Relaxed structures: P63/mmc Sm(0001) on F-43m BP(110)

5 cells of Sm(0001) on 4 of BP(110), with [1-100] along [1-10]; the film is strained by +1.8% and −0.3% in the plane and −0.4% along its normal. The learned potential PET-MAD placed the film on the substrate, for up to three pairs of terminations. DFT then relaxed up to 6 Å on each side of the interface, with the rest of the substrate held and the rest of the film rigid, and the same atoms of each slab alone.

The interface (B56P56Sm20), relaxed in r2SCAN+rVV10:
132
Lattice="-6.4021 0 0 -3.201 -9.0539 0 0 0 44.8" pbc="T T F"
P -6.402 -7.967 6.579
P -3.201 -7.967 6.579
P -6.402 -3.44 6.579
P -3.201 -3.44 6.579
B -8.002 -7.024 7.049
B -4.801 -7.024 7.049
B -4.801 -2.498 7.049
B -1.599 -2.498 7.049
B -6.402 -9.05 8.297
B -3.201 -9.05 8.297
P -8.002 -5.627 8.32
P -4.801 -5.627 8.32
B -6.402 -4.523 8.297
B -3.201 -4.523 8.297
P -4.801 -1.1 8.32
P -1.6 -1.1 8.32
P -6.401 -7.926 9.917
P -3.2 -7.926 9.917
B -8.002 -6.792 9.93
B -4.801 -6.792 9.93
P -6.401 -3.399 9.917
P -3.2 -3.399 9.917
B -4.801 -2.265 9.93
B -1.599 -2.265 9.93
P -8.003 -5.659 11.524
P -4.802 -5.659 11.524
B -6.402 -4.527 11.524
B -3.201 -4.527 11.524
P -4.802 -1.132 11.524
P -1.601 -1.132 11.524
B -3.201 0 11.524
B 0 0 11.524
P -6.402 -7.922 13.124
P -3.201 -7.922 13.124
B -8.003 -6.79 13.124
B -4.802 -6.79 13.124
P -6.402 -3.395 13.124
P -3.201 -3.395 13.124
B -4.802 -2.264 13.124
B -1.601 -2.264 13.124
P -8.003 -5.659 14.725
P -4.802 -5.659 14.725
B -6.402 -4.527 14.725
B -3.201 -4.527 14.725
P -4.802 -1.132 14.725
P -1.601 -1.132 14.725
B -3.201 0 14.725
B 0 0 14.725
P -6.402 -7.922 16.325
P -3.201 -7.922 16.325
B -8.003 -6.79 16.325
B -4.802 -6.79 16.325
P -6.402 -3.395 16.325
P -3.201 -3.395 16.325
B -4.802 -2.264 16.325
B -1.601 -2.264 16.325
P -8.003 -5.659 17.926
P -4.802 -5.659 17.926
B -6.402 -4.527 17.926
B -3.201 -4.527 17.926
P -4.802 -1.132 17.926
P -1.601 -1.132 17.926
B -3.201 0 17.926
B 0 0 17.926
P -6.402 -7.922 19.526
P -3.201 -7.922 19.526
B -8.003 -6.79 19.526
B -4.802 -6.79 19.526
P -6.402 -3.395 19.526
P -3.201 -3.395 19.526
B -4.802 -2.264 19.526
B -1.601 -2.264 19.526
P -8.003 -5.659 21.127
P -4.802 -5.659 21.127
B -6.402 -4.527 21.127
B -3.201 -4.527 21.127
P -4.802 -1.132 21.127
P -1.601 -1.132 21.127
B -3.201 0 21.127
B 0 0 21.127
P -6.402 -7.925 22.744
P -3.201 -7.916 22.71
B -8 -6.785 22.726
B -4.804 -6.785 22.726
P -6.402 -3.392 22.746
P -3.201 -3.391 22.725
B -4.799 -2.264 22.731
B -1.602 -2.264 22.732
P -8.005 -5.643 24.328
P -4.8 -5.643 24.328
B -3.2 -4.505 24.323
P -4.807 -1.14 24.342
P -1.595 -1.138 24.344
B -6.402 -0.012 24.277
B -6.402 -4.517 24.363
B -3.202 -0.007 24.36
P -3.203 -7.917 25.844
B -8.021 -6.806 25.89
B -4.789 -6.806 25.889
P -3.203 -3.36 25.947
P -6.406 -7.899 25.961
P -6.402 -3.419 26.038
B -4.807 -2.261 25.968
B -1.594 -2.263 25.972
B -6.408 -0.047 27.298
B -3.206 -4.536 27.413
P -8.069 -5.707 27.518
P -4.755 -5.719 27.519
B -6.41 -8.91 27.607
B -6.405 -4.68 27.579
P -4.788 -1.044 27.577
P -1.635 -1.034 27.579
Sm -6.465 -2.702 29.36
Sm -3.3 -8.107 29.564
Sm -6.447 -6.52 29.673
Sm -3.297 -4.619 29.89
Sm -3.245 -1.052 29.995
Sm -4.253 -6.424 32.566
Sm -7.46 -4.493 32.63
Sm -0.997 -0.918 32.577
Sm -7.525 -8.122 32.688
Sm -4.344 -2.774 32.734
Sm -3.135 -8.136 35.54
Sm -6.336 -6.325 35.54
Sm -3.135 -4.515 35.54
Sm -6.336 -2.704 35.54
Sm -3.135 -0.893 35.54
Sm -5.249 -8.145 38.308
Sm -8.45 -6.335 38.308
Sm -5.249 -4.524 38.308
Sm -2.048 -2.713 38.308
Sm -5.249 -0.902 38.308

The strained slab of P63/mmc Sm(0001) alone (Sm20), relaxed in r2SCAN+rVV10:
20
Lattice="-6.4021 0 0 -3.201 -9.0539 0 0 0 21.6" pbc="T T F"
Sm -3.163 -8.069 6.51
Sm -6.364 -6.258 6.514
Sm -3.163 -4.447 6.515
Sm -6.364 -2.637 6.512
Sm -3.165 -0.826 6.514
Sm -7.474 -8.069 9.292
Sm -4.271 -6.259 9.292
Sm -7.472 -4.446 9.293
Sm -4.273 -2.636 9.293
Sm -1.071 -0.825 9.291
Sm -3.164 -8.064 12.239
Sm -6.365 -6.253 12.239
Sm -3.164 -4.442 12.239
Sm -6.365 -2.631 12.239
Sm -3.164 -0.821 12.239
Sm -5.278 -8.073 15.007
Sm -8.479 -6.262 15.007
Sm -5.278 -4.451 15.007
Sm -2.077 -2.64 15.007
Sm -5.278 -0.83 15.007
